Relaxed structures from a DFT study of a Ge dangling bond (backed by three Ge) near the interface of Al2O3 on Ge(001)

They can include metastable forms and reference structures, such as a clean host or a free molecule. Learned potentials proposed many of the starting structures, and made any amorphous part.

A reaction's end (Al52Ge96H5O90, net moment 1 μB), relaxed in HSE06:
243
Lattice="11.3521 0 0 0 11.3521 0 0.9681 0.4424 29.8057" pbc="T T T"
O 8.55 8.75 0.085
Ge 2.075 1.978 0.524
Ge 4.39 4.236 0.499
Ge 5.014 10.582 0.479
Ge 7.486 1.426 0.708
Ge 10.596 4.893 0.757
Ge 1.076 6.558 0.819
Ge 7.47 7.472 0.843
Ge 9.897 9.731 0.866
Ge 3.346 0.342 1.925
Ge 5.978 2.946 1.935
Ge 0.307 3.045 1.93
Ge 3.076 5.752 1.971
Ge 5.844 8.814 2.016
Ge 8.845 5.874 2.118
Ge 0.245 8.492 2.084
Ge 8.783 0.072 2.21
Ge 1.753 10.143 3.242
Ge 10.291 1.571 3.403
Ge 7.335 4.431 3.388
Ge 4.468 7.268 3.353
Ge 4.637 1.615 3.531
Ge 1.755 4.324 3.483
Ge 10.186 7.253 3.638
Ge 7.342 10.019 3.575
Ge 0.358 0.15 4.802
Ge 8.799 2.99 4.791
Ge 5.926 5.869 4.805
Ge 3.077 8.698 4.777
Ge 5.979 0.147 4.94
Ge 3.155 2.966 4.931
Ge 0.308 5.764 4.89
Ge 8.769 8.661 5.006
Ge 1.724 1.538 6.316
Ge 7.418 1.591 6.294
Ge 4.548 4.449 6.285
Ge 10.206 4.374 6.279
Ge 7.33 7.217 6.336
Ge 1.692 7.264 6.258
Ge 4.504 10.063 6.27
Ge 10.249 10.127 6.281
Ge 8.829 0.174 7.716
Ge 0.268 2.966 7.707
Ge 5.964 3.009 7.689
Ge 8.784 5.789 7.703
Ge 3.114 5.854 7.693
Ge 0.265 8.659 7.693
Ge 5.916 8.669 7.719
Ge 3.123 11.464 7.726
Ge 4.559 1.556 9.114
Ge 1.698 4.41 9.118
Ge 7.372 4.397 9.135
Ge 10.187 7.234 9.122
Ge 4.509 7.253 9.141
Ge 1.671 10.069 9.124
Ge 7.367 10.102 9.116
Ge 10.22 1.575 9.164
Ge 3.094 2.933 10.52
Ge 5.951 5.835 10.519
Ge 8.74 8.641 10.532
Ge 3.077 8.668 10.539
Ge 5.99 0.185 10.577
Ge 8.759 2.968 10.557
Ge 11.619 5.822 10.551
Ge 11.633 11.491 10.554
Ge 4.56 4.352 11.878
Ge 10.185 4.372 11.948
Ge 4.501 10.102 11.916
Ge 10.143 10.104 11.918
Ge 1.707 1.52 12.02
Ge 1.657 7.285 11.983
Ge 7.307 7.255 12
Ge 7.398 1.594 12.076
Ge 3.125 5.756 13.227
Ge 8.748 5.779 13.344
Ge 11.529 2.876 13.384
Ge 5.845 8.72 13.384
Ge 11.557 8.763 13.365
Ge 5.933 3.046 13.454
Ge 3.179 11.468 13.457
Ge 8.805 11.455 13.47
Ge 1.673 4.359 14.597
Ge 4.448 7.154 14.713
Ge 10.102 7.306 14.689
Ge 4.661 1.5 14.931
Ge 7.481 4.349 14.919
Ge 1.653 10.112 14.878
Ge 7.163 10.217 14.859
Ge 10.275 1.449 15.017
Ge 11.618 5.855 15.869
Ge 2.928 2.815 16.018
Ge 6.248 6.135 16.048
Ge 8.514 8.638 16.031
Ge 2.671 8.221 16.055
Ge 8.403 2.433 16.212
Ge 6.499 0.763 16.478
Ge 0.642 0.348 16.567
O 1.366 7.021 16.837
O 7.316 7.434 16.772
H 10.937 5.119 17.034
O 1.659 1.923 17.063
H 3.546 11.322 17.271
O 3.466 8.955 17.381
O 9.155 9.528 17.369
O 3.365 3.65 17.542
O 6.115 3.302 17.585
H 3.786 0.5 17.735
O 5.638 5.995 17.732
O 8.796 2.62 17.96
O 11.797 10.895 18.078
Al 4.928 4.378 18.188
O 6.324 0.832 18.346
O 6.198 9.396 18.351
Al 1.792 3.183 18.578
Al 1.032 6.735 18.633
Al 6.569 7.576 18.586
Al 4.481 9.09 18.713
Al 7.111 2.496 18.807
O 1.744 5.112 18.852
O 11.412 3.091 19.019
Al 8.751 9.356 19.045
O 1.455 8.265 19.259
O 10.784 6.187 19.369
O 8.175 7.674 19.368
Al 11.894 9.729 19.413
Al 9.885 2.204 19.572
O 5.011 7.69 19.63
Al 6.181 10.902 19.636
O 4.413 4.696 19.8
O 4.336 10.476 19.78
O 10.294 9.051 19.865
O 7.896 10.518 19.981
O 8.169 1.752 20.084
O 6.813 3.681 20.132
Al 11.152 4.55 20.102
O 2.515 2.988 20.211
Al 2.73 4.88 20.368
Al 9.856 7.366 20.398
O 10.324 0.731 20.545
O 9.689 3.73 20.659
O 1.409 10.683 20.723
Al 5.587 4.389 21.148
Al 3.148 10.515 21.086
O 2.993 6.495 21.159
Al 8.214 0.355 21.314
Al 8.128 3.201 21.35
O 1.063 4.906 21.309
Al 4.551 7.472 21.337
O 6.253 0.358 21.394
Al 11.62 0.431 21.636
O 5.61 6.059 21.69
O 8.799 6.913 21.817
O 11.189 7.306 21.792
Al 2.722 2.369 21.887
O 3.492 0.68 21.967
Al 1.421 6.532 21.985
O 3.571 9.002 21.967
O 4.539 3.29 22.055
O 6.303 8.332 22.15
O 0.992 1.865 22.334
Al 7.103 6.741 22.304
O 8.492 1.76 22.438
O 7.333 4.387 22.436
Al 5.109 0.668 22.747
O 8.37 10.368 22.705
Al 10.018 7.072 23.104
O 11.267 10.87 23.138
Al 6.824 9.598 23.226
O 2.595 3.212 23.526
O 1.76 6.613 23.638
O 5.267 10.431 23.587
Al 3.94 9.148 23.712
Al 4.323 3.425 23.817
Al 9.736 10.271 23.919
Al 0.898 2.666 24.046
O 7.429 6.434 24.022
Al 8.823 1.862 24.129
O 4.952 1.777 24.159
Al 7.133 4.579 24.18
O 9.959 8.475 24.172
O 10.277 2.869 24.343
O 10.377 5.783 24.281
O 4.484 7.677 24.39
O 5.295 4.781 24.527
Al 1.07 10.899 24.535
O 7.389 2.769 24.613
O 2.659 10.05 24.602
Al 12.121 5.896 24.767
O 7.12 9.05 24.934
O 9.059 11.622 24.921
O 1.305 1.215 25.056
O 0.83 4.198 25.187
Al 9.948 4.337 25.385
Al 4.891 6.367 25.427
Al 7.663 7.408 25.458
O 11.277 10.037 25.577
O 8.176 4.693 25.735
Al 5.225 1.43 25.927
Al 10.727 8.267 25.948
O 12.021 6.988 26.15
O 6.619 11.694 26.124
O 3.747 0.592 26.372
Al 7.32 3.207 26.369
Al 6.46 9.964 26.359
Al 3.266 10.152 26.356
O 6.328 6.854 26.507
O 9.073 7.636 26.454
Al 2.151 1.436 26.738
O 5.65 2.93 26.749
O 2.755 3.104 26.653
O 3.753 5.887 26.701
Al 8.437 11.691 26.673
O 8.489 2.12 27.009
Al 0.916 3.806 26.969
O 10.454 3.99 27.045
O 2.776 8.513 26.961
O 4.89 9.625 26.974
O 1.744 10.973 27.229
Al 2.145 6.843 27.269
O 7.966 9.985 27.346
Al 11.311 10.571 27.417
O 11.969 2.142 27.517
O 10.03 11.736 27.507
Al 3.445 4.36 27.605
O 10.738 8.92 27.659
Al 10.158 2.241 27.785
O 1.763 5.09 27.853
Al 9.016 8.682 27.981
Al 6.392 6.822 28.312
Al 3.868 8.617 28.448
O 6.258 5.193 28.915
O 7.994 7.489 28.922
H 5.541 10.523 28.937
O 2.654 1.36 29.003
O 2.533 7.33 28.975
Al 2.152 11.052 29.003
O 5.234 7.789 29.075
H 10.986 5.058 29.187
O 11.784 10.81 29.297
O 3.956 3.792 29.363
O 9.652 2.543 29.464
O 3.291 9.916 29.475
O 7.305 0.753 29.736

A reaction's end (Al52Ge96H5O90, net moment 1 μB), relaxed in HSE06:
243
Lattice="11.3521 0 0 0 11.3521 0 0.9681 0.4424 29.8057" pbc="T T T"
O 8.54 8.773 0.078
Ge 2.08 1.98 0.511
Ge 4.403 4.25 0.476
Ge 5.036 10.584 0.453
Ge 7.489 1.436 0.698
Ge 10.608 4.894 0.747
Ge 1.083 6.563 0.815
Ge 7.481 7.478 0.83
Ge 9.89 9.734 0.869
Ge 3.359 0.337 1.89
Ge 0.319 3.045 1.914
Ge 5.982 2.954 1.915
Ge 3.09 5.758 1.953
Ge 5.855 8.817 1.998
Ge 8.857 5.876 2.1
Ge 0.252 8.497 2.074
Ge 8.79 0.083 2.2
Ge 1.773 10.144 3.219
Ge 4.486 7.269 3.334
Ge 10.31 1.572 3.387
Ge 7.35 4.428 3.365
Ge 4.648 1.611 3.501
Ge 1.774 4.322 3.461
Ge 10.2 7.25 3.622
Ge 7.356 10.018 3.556
Ge 0.38 0.147 4.776
Ge 8.814 2.986 4.767
Ge 5.945 5.866 4.78
Ge 3.094 8.694 4.752
Ge 5.996 0.148 4.914
Ge 3.174 2.962 4.905
Ge 0.33 5.761 4.867
Ge 8.787 8.661 4.984
Ge 10.229 4.366 6.247
Ge 1.718 7.259 6.232
Ge 4.531 10.058 6.238
Ge 1.749 1.531 6.289
Ge 7.439 1.583 6.27
Ge 4.572 4.442 6.256
Ge 7.355 7.208 6.308
Ge 10.273 10.123 6.253
Ge 8.851 0.161 7.687
Ge 0.292 2.96 7.673
Ge 5.985 2.998 7.656
Ge 3.135 5.839 7.659
Ge 8.815 5.78 7.671
Ge 0.285 8.648 7.655
Ge 5.942 8.66 7.684
Ge 3.157 11.459 7.692
Ge 4.585 1.552 9.089
Ge 10.25 1.563 9.126
Ge 1.72 4.402 9.088
Ge 7.405 4.378 9.096
Ge 4.539 7.239 9.099
Ge 10.224 7.216 9.091
Ge 1.711 10.05 9.071
Ge 7.401 10.076 9.088
Ge 6.013 0.156 10.53
Ge 3.109 2.926 10.492
Ge 8.794 2.956 10.525
Ge 5.991 5.824 10.469
Ge 11.646 5.804 10.529
Ge 3.094 8.636 10.494
Ge 8.78 8.611 10.504
Ge 11.688 11.482 10.489
Ge 4.577 4.373 11.824
Ge 10.244 10.066 11.839
Ge 10.214 4.359 11.932
Ge 4.511 10.079 11.859
Ge 1.716 1.511 11.988
Ge 7.434 1.552 12.016
Ge 7.354 7.205 11.968
Ge 1.694 7.256 11.968
Ge 3.169 5.753 13.239
Ge 5.945 3.031 13.342
Ge 5.849 8.654 13.284
Ge 11.542 2.86 13.373
Ge 8.787 5.739 13.356
Ge 11.607 8.734 13.351
Ge 3.153 11.417 13.392
Ge 8.923 11.421 13.352
Ge 1.722 4.319 14.59
Ge 7.318 10.078 14.609
Ge 4.484 7.173 14.735
Ge 10.157 7.287 14.69
Ge 4.641 1.495 14.755
Ge 7.475 4.248 14.867
Ge 1.69 10.081 14.9
Ge 10.283 1.421 15.002
Ge 11.707 5.856 15.853
Ge 6.524 0.573 15.965
Ge 2.958 2.751 16.018
Ge 6.266 6.035 15.985
Ge 8.523 8.558 16.035
Ge 8.339 2.314 16.19
Ge 2.763 8.271 16.159
Ge 0.628 0.311 16.564
O 7.429 7.228 16.706
O 1.452 7.007 16.853
H 11.009 5.141 17.025
O 1.718 1.834 17.085
H 6.114 11.415 17.334
O 9.06 9.48 17.389
O 3.526 9.093 17.472
O 6.071 3.175 17.612
O 3.366 3.603 17.551
O 5.657 5.897 17.692
O 8.712 2.468 17.96
O 11.68 10.936 18.096
Al 4.928 4.315 18.205
O 6.42 9.151 18.224
Al 6.562 7.352 18.547
Al 1.781 3.146 18.567
Al 0.973 6.714 18.619
Al 4.722 9.137 18.681
H 4.984 1.349 18.861
Al 7.077 2.547 18.907
O 1.708 5.077 18.85
O 11.394 3.042 18.998
Al 8.37 9.315 19.005
O 1.265 8.274 19.23
O 5.803 1.258 19.347
O 10.734 6.158 19.354
O 8.111 7.54 19.391
Al 11.695 9.727 19.401
Al 9.859 2.193 19.552
O 5.014 7.667 19.595
O 4.442 4.683 19.822
O 10.06 9.104 19.842
O 4.428 10.414 19.889
O 8.148 1.74 20.146
O 6.911 3.825 20.122
Al 11.154 4.538 20.08
O 7.709 10.58 20.07
O 2.523 2.958 20.192
Al 6.049 11.125 20.281
Al 2.739 4.863 20.352
Al 9.769 7.382 20.352
O 10.286 0.674 20.589
O 9.707 3.695 20.653
O 1.361 10.665 20.699
O 2.959 6.503 21.106
Al 3.087 10.464 21.104
Al 5.655 4.431 21.21
Al 8.566 0.324 21.327
O 1.063 4.885 21.295
Al 4.499 7.48 21.29
Al 8.151 3.199 21.386
Al 11.641 0.417 21.666
O 5.631 6.139 21.704
O 11.151 7.3 21.732
O 8.753 6.969 21.837
Al 2.706 2.39 21.888
Al 1.382 6.532 21.94
O 3.444 0.647 22.009
O 3.52 8.98 22.002
O 6.218 11.482 21.995
O 4.518 3.338 22.074
O 6.258 8.515 22.129
O 0.97 1.883 22.315
Al 7.055 6.96 22.326
O 8.592 1.76 22.456
O 7.237 4.285 22.46
O 8.501 10.374 22.683
Al 4.882 0.585 23.083
Al 10.014 7.091 23.078
Al 6.768 9.865 23.14
O 11.279 10.886 23.164
O 2.553 3.239 23.51
O 1.707 6.652 23.593
Al 4.272 3.473 23.835
Al 3.848 9.064 23.774
O 5.099 10.37 23.88
O 7.372 6.466 24.003
Al 9.758 10.268 23.988
Al 0.868 2.687 24.052
Al 8.803 1.872 24.164
Al 7.097 4.599 24.179
O 9.993 8.464 24.174
O 4.819 1.836 24.303
O 10.359 5.787 24.256
O 10.263 2.883 24.371
O 4.424 7.59 24.377
O 7.35 2.763 24.63
O 5.274 4.782 24.559
O 2.579 10.021 24.639
Al 1.039 10.917 24.581
Al 12.102 5.918 24.745
O 7.137 9.146 24.854
O 9.014 11.631 24.949
O 1.301 1.239 25.057
O 0.83 4.226 25.181
Al 9.922 4.368 25.384
Al 7.629 7.497 25.404
Al 4.892 6.356 25.457
O 11.188 10.077 25.578
O 8.152 4.709 25.714
Al 10.705 8.265 25.946
Al 5.17 1.487 26.054
O 12.013 6.997 26.141
O 6.573 0.399 26.167
Al 6.42 10.003 26.293
O 3.714 0.593 26.445
Al 7.299 3.234 26.377
O 9.036 7.666 26.424
Al 3.246 10.158 26.37
O 6.325 6.911 26.489
O 2.751 3.111 26.649
O 3.76 5.892 26.731
Al 8.399 11.715 26.703
Al 2.119 1.453 26.763
O 5.638 2.988 26.832
O 8.475 2.152 27.015
Al 0.899 3.835 26.961
O 10.438 4.029 27.041
O 2.764 8.514 26.958
O 4.877 9.621 26.959
O 1.69 10.978 27.215
Al 2.139 6.845 27.273
O 7.924 9.998 27.318
Al 11.263 10.584 27.437
O 11.941 2.17 27.505
O 9.993 11.757 27.539
Al 3.448 4.359 27.611
O 10.712 8.921 27.654
Al 10.137 2.273 27.787
O 1.759 5.098 27.852
Al 8.981 8.702 27.956
Al 6.393 6.848 28.296
Al 3.871 8.623 28.437
O 6.266 5.215 28.892
O 7.994 7.502 28.91
H 5.56 10.516 28.915
O 2.617 1.375 28.985
O 2.533 7.341 28.972
Al 2.132 11.06 28.988
O 5.233 7.8 29.076
H 10.995 5.068 29.177
O 11.769 10.813 29.295
O 3.961 3.797 29.354
O 3.288 9.937 29.442
O 9.651 2.58 29.466
O 7.325 0.757 29.705
